Relaxed surfaces of Na4P4Sn3Ge (R3m)

Miller indices refer to the conventional cell with roughly a = 7.6 Å, c = 17.6 Å. A slab's termination, or an adsorbate's site, needn't be the most stable one. Unless it was free, the lattice is the bulk crystal's, which may come from another functional.

A (0001) slab (4 Ge, 16 Na, 16 P and 12 Sn atoms), relaxed in r2SCAN+rVV10 with the first 16 atoms held:
48
Lattice="7.6164 0 0 0 13.1921 0 0 0 26.5717" pbc="T T F"
Na 0 2.178 13.286
Na 1.922 5.507 13.286
Na 5.694 5.507 13.286
Na 3.808 8.774 13.286
Na 1.886 12.103 13.286
Na 5.73 12.103 13.286
Na 3.808 2.199 13.455
Na 0 8.795 13.455
P 0 0 15.238
P 3.808 6.596 15.238
P 1.824 3.344 15.348
P 5.793 3.344 15.348
P 0 6.503 15.348
P 1.985 9.941 15.348
P 5.632 9.941 15.348
P 3.808 13.099 15.348
Na 1.933 1.182 7.717
Na 2.075 7.545 7.707
Na 7.591 11.026 7.724
Na 7.445 4.392 7.829
Na 3.855 10.985 7.879
P 3.864 2.234 9.275
P 0.032 8.759 9.262
P 7.61 2.127 9.429
P 1.922 5.47 9.447
P 5.59 5.574 9.407
P 5.785 12.152 9.44
P 3.837 8.716 9.454
P 1.854 12.143 9.451
Ge 7.613 0.028 10.596
Ge 3.768 6.567 10.606
Sn 3.837 0.113 10.699
Sn 1.975 3.226 10.717
Sn 5.673 3.322 10.702
Sn 7.573 6.625 10.708
Sn 1.865 9.847 10.707
Sn 5.806 9.858 10.693
Ge 0.028 4.419 16.525
Ge 3.8 10.976 16.47
Sn 1.835 1.127 16.63
Sn 5.749 1.091 16.593
Sn 3.781 4.442 16.646
Sn 5.689 7.61 16.623
Sn 0.028 11.037 16.647
Sn 1.937 7.673 16.723
Na 5.963 3.56 18.65
Na 5.556 9.817 18.619
Na 3.666 13.007 18.597

A (11-20) slab (3 Ge, 12 Na, 12 P and 9 Sn atoms), relaxed in r2SCAN+rVV10:
36
Lattice="7.3391 0 0 -0.5652 10.5619 0 0 0 26.4057" pbc="T T F"
P 0.61 1.954 7.498
Na -0.167 9.74 7.734
Sn 1.074 4.336 7.82
Na 2.389 7.003 9.167
P 2.271 9.813 9.224
Sn 2.498 1.808 9.254
Na 5.807 2.081 9.275
Ge 5.964 7.266 9.303
P 6.38 4.984 9.367
Sn 4.02 10.005 11.054
Na 4.081 4.398 11.194
P 4.562 7.465 11.161
Sn 0.78 4.647 11.348
Na 0.252 9.758 11.302
P 0.97 2.066 11.387
Na 5.957 1.752 13.203
Ge 2.538 1.971 13.203
P 6.328 4.761 13.203
Na 2.38 7.204 13.203
Sn 6.193 7.309 13.203
P 2.519 10.161 13.203
P 0.97 2.066 15.019
Sn 0.78 4.647 15.057
Na 0.252 9.758 15.104
Na 4.081 4.398 15.212
P 4.562 7.465 15.245
Sn 4.02 10.005 15.352
P 6.38 4.984 17.039
Na 5.807 2.081 17.13
Ge 5.964 7.266 17.102
Sn 2.498 1.808 17.151
Na 2.389 7.003 17.239
P 2.271 9.813 17.181
Sn 1.074 4.336 18.585
Na -0.167 9.74 18.672
P 0.61 1.954 18.907

A (0001) slab (2 Ge, 8 Na, 8 P and 6 Sn atoms), relaxed in r2SCAN+rVV10 with the first 12 atoms held:
24
Lattice="7.6164 0 0 -3.8082 6.596 0 0 0 24.029" pbc="T T F"
P 3.808 2.199 9.362
P 0 2.106 9.473
P -1.985 5.543 9.473
P 1.985 5.543 9.473
Ge 0 0 10.685
Sn 3.808 0.035 10.743
Sn 1.935 3.28 10.743
Sn 5.682 3.28 10.743
Na 0 2.178 13.286
Na -1.922 5.507 13.286
Na 1.922 5.507 13.286
Na 3.808 2.199 13.455
Na 1.89 1.091 7.532
Na 5.726 1.091 7.532
Na 3.808 4.413 7.532
Na 0 4.397 7.688
P 0 0 15.104
P 3.808 0.008 15.261
P 1.911 3.294 15.261
P 5.705 3.294 15.261
Ge 0 4.397 15.9
Sn 1.801 1.04 16.671
Sn 5.815 1.04 16.671
Sn 3.808 4.516 16.671

A (01-15) slab (4 Ge, 16 Na, 16 P and 12 Sn atoms), relaxed in r2SCAN+rVV10 with the first 18 atoms held:
48
Lattice="7.6164 0 0 3.8082 12.4651 0 0 0 27.5939" pbc="T T F"
P 3.808 9.507 11.727
P 7.616 9.477 11.869
Na 7.616 4.69 12.089
Na 3.808 4.789 12.228
Sn 5.682 11.112 12.436
Sn 9.551 11.112 12.436
P 5.793 6.692 13.358
P 9.44 6.692 13.358
Na 1.886 1.81 13.628
Na 5.73 1.81 13.628
Ge 7.616 8.192 13.93
Sn 3.808 8.25 13.965
P 7.616 3.69 14.837
P 3.808 3.66 14.978
Na 7.616 11.338 15.198
Na 3.808 11.437 15.337
Sn 1.874 5.295 15.545
Sn 5.743 5.295 15.545
Na 1.895 1.382 7.717
Na 5.722 1.382 7.717
P 3.808 3.275 8.255
P 7.616 2.968 8.903
Na 3.808 10.813 9.267
Sn 1.93 4.556 9.438
Sn 5.686 4.556 9.438
Na 7.616 10.781 9.401
P 1.901 0.16 10.252
P 5.716 0.16 10.252
Sn 3.808 2.135 10.647
Na 5.739 7.569 10.676
Na 9.494 7.569 10.676
Ge 7.616 1.536 10.835
P 1.975 0.823 16.45
P 5.642 0.823 16.45
Na 5.781 8.4 16.765
Na 9.452 8.4 16.765
Ge 3.808 2.308 17.03
Sn 7.616 2.384 17.107
P 7.616 10.319 17.882
P 3.808 10.322 18.031
Na 7.616 5.318 18.416
Na 3.808 4.929 18.699
Sn 5.778 11.958 18.762
Sn 9.455 11.958 18.762
Ge 3.808 8.405 19.268
P 5.632 7.141 19.49
P 9.6 7.141 19.49
Sn 7.616 8.722 19.879

A (10-17) slab (5 Ge, 20 Na, 20 P and 15 Sn atoms), relaxed in r2SCAN+rVV10 with the first 24 atoms held:
60
Lattice="7.6164 0 0 -3.8082 16.4742 0 0 0 28.1185" pbc="T T F"
P 3.808 8.954 11.974
P 0 9.08 12.045
Na 1.886 3.113 12.115
Na 5.73 3.113 12.115
Ge 0 11.48 12.426
Sn 3.808 11.468 12.493
Na 0 0.061 13.28
P 1.985 5.869 13.271
P 5.632 5.869 13.271
Na 3.808 0.102 13.446
Sn -1.935 8.436 13.651
Sn 1.935 8.436 13.651
P 0 2.792 14.327
P 3.808 2.918 14.397
Na -1.886 13.425 14.468
Na 1.886 13.425 14.468
Sn 0 5.306 14.846
Ge 3.808 5.318 14.779
Na 0 10.373 15.633
P -1.985 16.181 15.623
P 1.985 16.181 15.623
Na 3.808 10.414 15.799
Sn 1.874 2.274 16.003
Sn 5.743 2.274 16.003
Na 1.854 0.241 7.906
Na 5.762 0.241 7.906
Na 0 12.596 8.81
Na 3.808 12.732 8.966
P 1.808 2.561 9.324
P 5.809 2.561 9.324
P 0 15.289 9.377
P 3.808 15.435 9.602
Na -1.893 9.438 10.011
Na 1.893 9.438 10.011
Sn 3.808 1.349 10.44
Ge 0 1.442 10.434
P -1.823 12.094 10.909
P 1.823 12.094 10.909
Na 3.808 5.83 11.062
Na 0 6.03 11.234
Sn -1.825 14.774 11.152
Sn 1.825 14.774 11.152
P 0 13.031 16.596
P 3.808 13.152 16.622
Na 1.946 7.133 16.968
Na 5.671 7.133 16.968
Ge 3.808 15.558 17.115
Sn 0 15.582 17.263
P -1.841 9.854 17.813
P 1.841 9.854 17.813
Na 3.808 3.994 17.863
Na 0 4.061 18.042
Sn -1.894 12.512 18.318
Sn 1.894 12.512 18.318
P 3.808 6.517 19.132
P 0 6.744 19.11
Ge 0 9.372 19.331
Sn 3.808 9.353 19.448
Sn 1.916 7.109 20.813
Sn 5.701 7.109 20.813
